Relaxed surfaces of GdLa4O7 (R-3m)

Miller indices refer to the conventional cell with roughly a = 3.9 Å, c = 43.3 Å. A slab's termination, or an adsorbate's site, needn't be the most stable one. Unless it was free, the lattice is the bulk crystal's, which may come from another functional.

A (0001) slab (GdLa4O7, net moment 8 μB), relaxed in r2SCAN with the first 4 atoms held:
12
Lattice="3.8556 0 0 -1.9278 3.3391 0 0 0 29.1632" pbc="T T F"
O 1.928 1.113 12.575
O 0 0 14.345
La 1.928 1.113 15.051
O 0 2.226 16.599
O 0 0 8.347
Gd 1.928 1.113 8.908
O 0 2.226 10.358
La 0 0 11.868
La 0 0 18.145
O 1.928 1.113 18.843
O 0 0 20.642
La 1.928 1.113 21.309
